Relaxed structures from a DFT study of HF adsorbed on amorphous Al2O3 with 7.2 OH per nm²

They can include metastable forms and reference structures, such as a clean host or a free molecule. Learned potentials proposed many of the starting structures, and made any amorphous part.

A slab (Al36FH15O61), relaxed in r2SCAN+rVV10 with the first 52 atoms held:
113
Lattice="10.3634 0 0 -0.0736 10.699 0 0 0 29" pbc="T T F"
H 0.559 4.656 5
H 9.607 0.713 5.199
H 5.632 10.403 5.731
O 0.467 5.129 5.829
O 9.748 10.666 5.761
H 9.216 6.821 6.071
O 5.081 10.394 6.52
H 5.85 3.325 6.611
H 1.074 0.032 6.696
O 8.667 6.339 6.703
O 9.895 2.857 6.856
O 7.309 9.059 6.923
O 7.394 1.112 7.008
O 5.21 2.731 7.013
O 2.407 3.369 7.13
Al 9.449 4.684 7.081
Al 1.776 5.05 7.104
O 2.843 6.349 7.106
Al 8.641 10.293 7.097
O 1.708 0.529 7.281
Al 1.059 2.227 7.485
Al 5.694 1.061 7.626
O 7.882 4.029 7.639
O 9.609 8.793 7.656
Al 8.473 2.212 7.85
Al 5.698 9.097 7.78
Al 8.071 7.673 7.858
O 3.776 9.044 8.201
Al 3.864 3.176 8.336
O 0.419 4.942 8.326
O 9.387 0.712 8.424
Al 3.141 7.388 8.432
O 4.031 1.361 8.509
O 6.329 7.542 8.528
Al 2.936 10.63 8.5
O 5.972 10.427 8.972
Al 6.879 4.149 9.114
O 0.801 2.328 9.245
O 5.134 4.168 9.174
Al 10.305 8.272 9.16
O 1.593 7.613 9.329
O 9.011 7.104 9.36
O 7.605 2.534 9.503
O 2.728 4.054 9.619
Al 0.226 0.58 9.739
O 4.096 6.629 9.674
Al 0.954 4.024 9.782
O 1.936 10.629 9.955
O 7.274 5.504 10.122
Al 5.875 6.843 10.183
O 9.971 9.604 10.252
Al 4.009 4.947 10.604
Al 5.917 10.125 10.636
Al 8.887 5.952 10.693
O 10.044 4.572 10.945
Al 8.075 1.798 11.098
Al 1.97 7.269 11.084
O 9.792 1.3 11.248
O 6.383 8.438 11.176
O 4.404 10.514 11.464
O 6.914 0.553 11.573
O 2.455 5.645 11.561
O 5.232 5.969 11.623
O 0.243 7.44 11.678
Al 2.565 10.391 11.687
O 4.507 3.573 11.773
Al 10.07 9.157 11.899
O 2.758 8.503 12.056
O 2.323 1.451 12.205
O 7.663 3.087 12.243
O 8.586 5.948 12.508
O 0.915 10.179 12.533
Al 3.458 2.593 12.819
Al 6.002 3.335 12.76
Al 9.65 4.406 12.78
Al 0.517 1.156 12.863
Al 7.031 8.498 12.856
Al 5.274 0.237 13.021
O 8.784 8.659 12.983
O 0.208 2.934 13.294
Al 2.242 5.354 13.301
Al 5.095 6.136 13.325
O 5.06 1.92 13.502
O 0.524 5.532 13.54
Al 9.947 7.068 13.471
H 1.137 3.26 13.643
O 9.265 0.887 13.827
O 2.569 3.732 13.786
O 6.457 7.146 13.804
O 6.511 9.962 13.77
O 3.705 10.112 13.814
O 6.033 4.711 13.911
O 3.461 6.558 13.88
Al 2.823 8.354 13.924
Al 7.61 5.663 14.087
O 0.961 8.054 14.21
O 8.633 4.186 14.375
F 1.359 1.085 14.633
Al 8.986 2.488 14.608
Al 7.953 10.622 14.594
H 3.508 10.396 14.72
O 8.825 6.764 14.942
H 0.741 8.579 14.989
O 7.53 1.564 15.329
H 8.541 7.612 15.342
H 0.652 1.72 15.45
H 6.662 1.889 15.573
O 3.096 8.646 15.651
O 8.45 9.433 15.76
O 10.224 2.32 15.967
H 0.255 3.138 16.284
H 2.925 7.927 16.259
H 8.621 9.685 16.668

A slab (Al36FH15O61), relaxed in r2SCAN+rVV10 with the first 52 atoms held:
113
Lattice="10.3634 0 0 -0.0736 10.699 0 0 0 29" pbc="T T F"
H 0.559 4.656 5
H 9.607 0.713 5.199
H 5.632 10.403 5.731
O 0.467 5.129 5.829
O 9.748 10.666 5.761
H 9.216 6.821 6.071
O 5.081 10.394 6.52
H 5.85 3.325 6.611
H 1.074 0.032 6.696
O 8.667 6.339 6.703
O 9.895 2.857 6.856
O 7.309 9.059 6.923
O 7.394 1.112 7.008
O 5.21 2.731 7.013
O 2.407 3.369 7.13
Al 9.449 4.684 7.081
Al 1.776 5.05 7.104
O 2.843 6.349 7.106
Al 8.641 10.293 7.097
O 1.708 0.529 7.281
Al 1.059 2.227 7.485
Al 5.694 1.061 7.626
O 7.882 4.029 7.639
O 9.609 8.793 7.656
Al 8.473 2.212 7.85
Al 5.698 9.097 7.78
Al 8.071 7.673 7.858
O 3.776 9.044 8.201
Al 3.864 3.176 8.336
O 0.419 4.942 8.326
O 9.387 0.712 8.424
Al 3.141 7.388 8.432
O 4.031 1.361 8.509
O 6.329 7.542 8.528
Al 2.936 10.63 8.5
O 5.972 10.427 8.972
Al 6.879 4.149 9.114
O 0.801 2.328 9.245
O 5.134 4.168 9.174
Al 10.305 8.272 9.16
O 1.593 7.613 9.329
O 9.011 7.104 9.36
O 7.605 2.534 9.503
O 2.728 4.054 9.619
Al 0.226 0.58 9.739
O 4.096 6.629 9.674
Al 0.954 4.024 9.782
O 1.936 10.629 9.955
O 7.274 5.504 10.122
Al 5.875 6.843 10.183
O 9.971 9.604 10.252
Al 4.009 4.947 10.604
Al 5.884 10.122 10.642
Al 8.893 5.938 10.704
O 10.055 4.546 10.957
Al 8.012 1.816 11.089
Al 1.985 7.264 11.083
O 9.743 1.333 11.206
O 6.366 8.448 11.189
O 4.385 10.536 11.497
O 6.888 0.551 11.574
O 2.47 5.644 11.565
O 5.233 5.969 11.621
O 0.262 7.414 11.661
Al 2.551 10.39 11.693
O 4.505 3.573 11.777
Al 10.093 9.117 11.895
O 2.729 8.527 12.067
O 7.63 3.113 12.195
O 2.295 1.429 12.315
O 8.608 5.923 12.515
O 0.874 10.222 12.531
Al 0.395 1.202 12.701
Al 3.484 2.582 12.829
Al 6.005 3.333 12.787
Al 9.674 4.371 12.811
Al 7.055 8.505 12.87
O 8.807 8.614 12.949
Al 5.333 0.231 13.047
Al 2.262 5.351 13.307
Al 5.122 6.141 13.326
O 0.283 2.91 13.357
O 5.062 1.912 13.497
O 0.546 5.519 13.541
Al 9.95 7.046 13.473
H 1.251 3.25 13.66
O 2.589 3.723 13.792
O 6.481 7.145 13.802
O 6.607 9.987 13.784
O 9.389 0.905 13.906
O 6.042 4.715 13.921
O 3.48 6.559 13.874
Al 2.838 8.333 13.944
O 3.858 10.009 13.893
Al 7.634 5.637 14.101
O 0.967 8.058 14.187
O 8.655 4.142 14.355
Al 8.044 10.622 14.654
Al 9.146 2.499 14.798
O 8.843 6.746 14.944
H 3.841 10.096 14.864
H 0.758 8.516 15.011
O 7.622 1.548 15.36
H 8.578 7.598 15.36
O 3.059 8.635 15.675
O 8.51 9.389 15.771
H 7.028 1.754 16.082
O 10.129 2.432 16.246
H 2.861 7.981 16.343
H 9.142 9.698 16.438
H 0.337 3.153 16.51
H 0.045 1.11 16.808
F 0.144 0.172 17.106

A slab (Al36FH15O61), relaxed in r2SCAN+rVV10 with the first 52 atoms held:
113
Lattice="10.3634 0 0 -0.0736 10.699 0 0 0 29" pbc="T T F"
H 0.559 4.656 5
H 9.607 0.713 5.199
H 5.632 10.403 5.731
O 0.467 5.129 5.829
O 9.748 10.666 5.761
H 9.216 6.821 6.071
O 5.081 10.394 6.52
H 5.85 3.325 6.611
H 1.074 0.032 6.696
O 8.667 6.339 6.703
O 9.895 2.857 6.856
O 7.309 9.059 6.923
O 7.394 1.112 7.008
O 5.21 2.731 7.013
O 2.407 3.369 7.13
Al 9.449 4.684 7.081
Al 1.776 5.05 7.104
O 2.843 6.349 7.106
Al 8.641 10.293 7.097
O 1.708 0.529 7.281
Al 1.059 2.227 7.485
Al 5.694 1.061 7.626
O 7.882 4.029 7.639
O 9.609 8.793 7.656
Al 8.473 2.212 7.85
Al 5.698 9.097 7.78
Al 8.071 7.673 7.858
O 3.776 9.044 8.201
Al 3.864 3.176 8.336
O 0.419 4.942 8.326
O 9.387 0.712 8.424
Al 3.141 7.388 8.432
O 4.031 1.361 8.509
O 6.329 7.542 8.528
Al 2.936 10.63 8.5
O 5.972 10.427 8.972
Al 6.879 4.149 9.114
O 0.801 2.328 9.245
O 5.134 4.168 9.174
Al 10.305 8.272 9.16
O 1.593 7.613 9.329
O 9.011 7.104 9.36
O 7.605 2.534 9.503
O 2.728 4.054 9.619
Al 0.226 0.58 9.739
O 4.096 6.629 9.674
Al 0.954 4.024 9.782
O 1.936 10.629 9.955
O 7.274 5.504 10.122
Al 5.875 6.843 10.183
O 9.971 9.604 10.252
Al 4.009 4.947 10.604
Al 5.881 10.119 10.641
Al 8.891 5.931 10.7
O 10.056 4.551 10.939
Al 8.013 1.812 11.087
Al 1.998 7.264 11.087
O 9.729 1.299 11.213
O 6.373 8.457 11.203
O 4.388 10.551 11.505
O 6.878 0.551 11.583
O 2.493 5.647 11.594
O 5.24 5.972 11.618
O 0.285 7.435 11.664
Al 2.554 10.388 11.68
O 4.516 3.584 11.783
Al 10.106 9.135 11.898
O 2.758 8.53 12.064
O 7.623 3.114 12.175
O 2.315 1.427 12.307
O 8.617 5.934 12.502
O 0.9 10.229 12.523
Al 0.397 1.218 12.718
Al 3.53 2.538 12.776
Al 6.026 3.354 12.791
Al 9.695 4.345 12.804
Al 7.086 8.526 12.883
Al 5.387 0.235 13.039
O 8.834 8.621 12.963
O 0.21 2.886 13.331
Al 2.256 5.398 13.349
Al 5.15 6.16 13.321
O 5.088 1.915 13.497
O 0.546 5.511 13.505
Al 9.966 7.039 13.45
O 2.613 3.702 13.773
O 6.503 7.162 13.806
O 6.664 10.02 13.808
H 1.671 3.335 13.853
O 6.048 4.73 13.92
O 3.515 6.558 13.89
Al 2.869 8.339 13.935
O 3.944 9.968 13.916
O 9.502 0.831 14.017
Al 7.662 5.637 14.096
O 1.016 8.019 14.175
O 8.649 4.155 14.341
Al 8.079 10.657 14.717
Al 9.3 2.545 14.759
O 8.869 6.756 14.933
H 3.983 10.003 14.89
H 0.923 8.182 15.123
H 8.577 7.597 15.341
O 7.75 1.601 15.412
O 3.03 8.592 15.696
O 8.417 9.385 15.85
H 7.022 1.935 15.936
O 10.342 2.827 16.15
H 0.899 4.065 16.191
F 1.519 4.819 16.175
H 3.078 7.825 16.266
H 8.918 9.548 16.649
H 0.239 2.147 16.769

A slab (Al36FH15O61), relaxed in r2SCAN+rVV10 with the first 52 atoms held:
113
Lattice="10.3634 0 0 -0.0736 10.699 0 0 0 29" pbc="T T F"
H 0.559 4.656 5
H 9.607 0.713 5.199
H 5.632 10.403 5.731
O 0.467 5.129 5.829
O 9.748 10.666 5.761
H 9.216 6.821 6.071
O 5.081 10.394 6.52
H 5.85 3.325 6.611
H 1.074 0.032 6.696
O 8.667 6.339 6.703
O 9.895 2.857 6.856
O 7.309 9.059 6.923
O 7.394 1.112 7.008
O 5.21 2.731 7.013
O 2.407 3.369 7.13
Al 9.449 4.684 7.081
Al 1.776 5.05 7.104
O 2.843 6.349 7.106
Al 8.641 10.293 7.097
O 1.708 0.529 7.281
Al 1.059 2.227 7.485
Al 5.694 1.061 7.626
O 7.882 4.029 7.639
O 9.609 8.793 7.656
Al 8.473 2.212 7.85
Al 5.698 9.097 7.78
Al 8.071 7.673 7.858
O 3.776 9.044 8.201
Al 3.864 3.176 8.336
O 0.419 4.942 8.326
O 9.387 0.712 8.424
Al 3.141 7.388 8.432
O 4.031 1.361 8.509
O 6.329 7.542 8.528
Al 2.936 10.63 8.5
O 5.972 10.427 8.972
Al 6.879 4.149 9.114
O 0.801 2.328 9.245
O 5.134 4.168 9.174
Al 10.305 8.272 9.16
O 1.593 7.613 9.329
O 9.011 7.104 9.36
O 7.605 2.534 9.503
O 2.728 4.054 9.619
Al 0.226 0.58 9.739
O 4.096 6.629 9.674
Al 0.954 4.024 9.782
O 1.936 10.629 9.955
O 7.274 5.504 10.122
Al 5.875 6.843 10.183
O 9.971 9.604 10.252
Al 4.009 4.947 10.604
Al 5.891 10.119 10.648
Al 8.883 5.947 10.721
O 10.051 4.558 10.956
Al 8.023 1.816 11.083
Al 2.002 7.283 11.084
O 9.745 1.335 11.201
O 6.359 8.428 11.211
O 4.386 10.525 11.504
O 6.895 0.556 11.574
O 2.495 5.664 11.574
O 5.26 5.923 11.63
O 4.484 3.505 11.695
O 0.297 7.462 11.67
Al 2.543 10.4 11.687
Al 10.094 9.149 11.897
O 2.753 8.545 12.063
O 7.612 3.124 12.177
O 2.277 1.441 12.304
O 8.652 5.999 12.53
O 0.875 10.243 12.537
Al 0.387 1.226 12.705
Al 5.963 3.229 12.668
Al 3.461 2.587 12.814
Al 9.632 4.431 12.826
Al 7.084 8.449 12.884
O 8.819 8.666 12.966
Al 5.314 0.191 13.063
O 0.257 2.945 13.341
Al 2.275 5.364 13.317
Al 5.131 6.165 13.317
Al 9.995 7.066 13.43
O 5.036 1.877 13.468
O 0.562 5.525 13.55
H 1.182 3.274 13.665
O 2.634 3.749 13.79
O 6.537 7.064 13.836
O 6.598 9.943 13.78
O 9.364 0.945 13.889
O 5.738 4.551 13.91
O 3.51 6.585 13.875
Al 2.853 8.344 13.94
O 3.853 9.999 13.927
O 1.024 8.072 14.164
O 8.619 4.183 14.354
Al 7.737 5.752 14.57
Al 8.03 10.652 14.617
Al 9.126 2.529 14.839
H 5.782 4.401 14.872
H 3.856 10.049 14.903
O 9.039 6.908 15.001
H 0.917 8.222 15.112
O 7.548 1.567 15.31
H 8.78 7.776 15.398
O 3.018 8.582 15.709
O 8.497 9.469 15.8
F 6.829 5.412 15.976
H 7.079 1.715 16.133
O 10.07 2.437 16.265
H 3.288 7.861 16.276
H 9.024 9.756 16.548
H 0.114 3.208 16.655

A slab (Al36FH15O61), relaxed in r2SCAN+rVV10 with the first 52 atoms held:
113
Lattice="10.3634 0 0 -0.0736 10.699 0 0 0 29" pbc="T T F"
H 0.559 4.656 5
H 9.607 0.713 5.199
H 5.632 10.403 5.731
O 0.467 5.129 5.829
O 9.748 10.666 5.761
H 9.216 6.821 6.071
O 5.081 10.394 6.52
H 5.85 3.325 6.611
H 1.074 0.032 6.696
O 8.667 6.339 6.703
O 9.895 2.857 6.856
O 7.309 9.059 6.923
O 7.394 1.112 7.008
O 5.21 2.731 7.013
O 2.407 3.369 7.13
Al 9.449 4.684 7.081
Al 1.776 5.05 7.104
O 2.843 6.349 7.106
Al 8.641 10.293 7.097
O 1.708 0.529 7.281
Al 1.059 2.227 7.485
Al 5.694 1.061 7.626
O 7.882 4.029 7.639
O 9.609 8.793 7.656
Al 8.473 2.212 7.85
Al 5.698 9.097 7.78
Al 8.071 7.673 7.858
O 3.776 9.044 8.201
Al 3.864 3.176 8.336
O 0.419 4.942 8.326
O 9.387 0.712 8.424
Al 3.141 7.388 8.432
O 4.031 1.361 8.509
O 6.329 7.542 8.528
Al 2.936 10.63 8.5
O 5.972 10.427 8.972
Al 6.879 4.149 9.114
O 0.801 2.328 9.245
O 5.134 4.168 9.174
Al 10.305 8.272 9.16
O 1.593 7.613 9.329
O 9.011 7.104 9.36
O 7.605 2.534 9.503
O 2.728 4.054 9.619
Al 0.226 0.58 9.739
O 4.096 6.629 9.674
Al 0.954 4.024 9.782
O 1.936 10.629 9.955
O 7.274 5.504 10.122
Al 5.875 6.843 10.183
O 9.971 9.604 10.252
Al 4.009 4.947 10.604
Al 5.885 10.122 10.642
Al 8.893 5.938 10.704
O 10.055 4.547 10.957
Al 8.012 1.816 11.089
Al 1.985 7.264 11.083
O 9.743 1.333 11.205
O 6.366 8.448 11.189
O 4.385 10.536 11.496
O 6.888 0.552 11.574
O 2.47 5.643 11.565
O 5.233 5.969 11.621
O 0.262 7.414 11.662
Al 2.551 10.39 11.693
O 4.505 3.572 11.777
Al 10.093 9.117 11.895
O 2.73 8.527 12.066
O 7.631 3.114 12.196
O 2.295 1.43 12.314
O 8.608 5.923 12.515
O 0.874 10.222 12.531
Al 0.394 1.201 12.701
Al 3.483 2.583 12.828
Al 6.006 3.333 12.787
Al 9.672 4.371 12.811
Al 7.055 8.505 12.869
O 8.806 8.613 12.949
Al 5.331 0.231 13.047
Al 2.261 5.35 13.307
Al 5.122 6.14 13.326
O 0.282 2.909 13.356
O 5.062 1.912 13.498
O 0.545 5.518 13.541
Al 9.951 7.046 13.474
H 1.249 3.249 13.661
O 2.589 3.722 13.793
O 6.481 7.144 13.802
O 6.604 9.986 13.784
O 9.386 0.904 13.903
O 6.043 4.715 13.921
O 3.481 6.558 13.873
Al 2.84 8.332 13.943
O 3.854 10.012 13.892
Al 7.634 5.638 14.101
O 0.97 8.056 14.188
O 8.656 4.143 14.356
Al 8.04 10.622 14.653
Al 9.145 2.498 14.796
O 8.843 6.747 14.944
H 3.836 10.098 14.863
H 0.765 8.512 15.015
O 7.621 1.55 15.358
H 8.577 7.599 15.36
O 3.066 8.63 15.674
O 8.507 9.392 15.772
H 7.014 1.761 16.068
O 10.138 2.426 16.239
H 2.879 7.972 16.34
H 9.162 9.698 16.418
H 0.358 3.141 16.491
H 0.089 1.097 16.756
F 0.214 0.151 17.023

A slab (Al36FH15O61), relaxed in r2SCAN+rVV10 with the first 52 atoms held:
113
Lattice="10.3634 0 0 -0.0736 10.699 0 0 0 29" pbc="T T F"
H 0.559 4.656 5
H 9.607 0.713 5.199
H 5.632 10.403 5.731
O 0.467 5.129 5.829
O 9.748 10.666 5.761
H 9.216 6.821 6.071
O 5.081 10.394 6.52
H 5.85 3.325 6.611
H 1.074 0.032 6.696
O 8.667 6.339 6.703
O 9.895 2.857 6.856
O 7.309 9.059 6.923
O 7.394 1.112 7.008
O 5.21 2.731 7.013
O 2.407 3.369 7.13
Al 9.449 4.684 7.081
Al 1.776 5.05 7.104
O 2.843 6.349 7.106
Al 8.641 10.293 7.097
O 1.708 0.529 7.281
Al 1.059 2.227 7.485
Al 5.694 1.061 7.626
O 7.882 4.029 7.639
O 9.609 8.793 7.656
Al 8.473 2.212 7.85
Al 5.698 9.097 7.78
Al 8.071 7.673 7.858
O 3.776 9.044 8.201
Al 3.864 3.176 8.336
O 0.419 4.942 8.326
O 9.387 0.712 8.424
Al 3.141 7.388 8.432
O 4.031 1.361 8.509
O 6.329 7.542 8.528
Al 2.936 10.63 8.5
O 5.972 10.427 8.972
Al 6.879 4.149 9.114
O 0.801 2.328 9.245
O 5.134 4.168 9.174
Al 10.305 8.272 9.16
O 1.593 7.613 9.329
O 9.011 7.104 9.36
O 7.605 2.534 9.503
O 2.728 4.054 9.619
Al 0.226 0.58 9.739
O 4.096 6.629 9.674
Al 0.954 4.024 9.782
O 1.936 10.629 9.955
O 7.274 5.504 10.122
Al 5.875 6.843 10.183
O 9.971 9.604 10.252
Al 4.009 4.947 10.604
Al 5.883 10.118 10.641
Al 8.894 5.939 10.706
O 10.057 4.55 10.957
Al 8.008 1.822 11.09
Al 1.972 7.265 11.088
O 9.739 1.341 11.176
O 6.394 8.451 11.202
O 4.386 10.526 11.502
O 6.86 0.581 11.557
O 2.466 5.646 11.57
O 5.231 5.971 11.622
O 0.239 7.409 11.661
Al 2.556 10.39 11.689
O 4.496 3.572 11.772
Al 10.087 9.113 11.903
O 2.717 8.529 12.071
O 7.625 3.14 12.175
O 2.298 1.421 12.315
O 8.61 5.917 12.525
O 0.867 10.223 12.538
Al 0.371 1.2 12.671
Al 3.487 2.573 12.828
Al 5.999 3.336 12.77
Al 9.67 4.36 12.807
Al 7.064 8.522 12.901
Al 5.39 0.241 13.035
O 8.836 8.631 13.037
O 0.289 2.902 13.321
Al 2.264 5.344 13.312
Al 5.124 6.147 13.326
O 5.07 1.915 13.492
Al 9.952 7.035 13.498
H 1.247 3.236 13.631
O 0.545 5.511 13.553
O 9.288 0.917 13.78
O 2.596 3.716 13.797
O 6.492 7.137 13.803
O 6.671 10.028 13.765
O 6.032 4.709 13.916
O 3.48 6.56 13.88
Al 2.85 8.336 13.948
O 3.931 9.967 13.9
Al 7.628 5.601 14.091
O 0.967 8.054 14.198
O 8.647 4.097 14.357
Al 8.175 10.502 14.747
Al 9.139 2.447 14.78
H 0.723 8.695 14.883
H 3.958 10.04 14.871
O 8.83 6.694 14.967
H 8.454 7.504 15.361
O 7.74 1.421 15.51
O 3.042 8.64 15.691
F 7.917 9.138 15.783
O 10.005 10.366 15.87
H 0.022 0.603 16.064
O 10.282 2.254 16.105
H 0.684 2.827 16.171
H 7.215 1.589 16.292
H 2.806 7.954 16.313
H 9.808 9.946 16.713
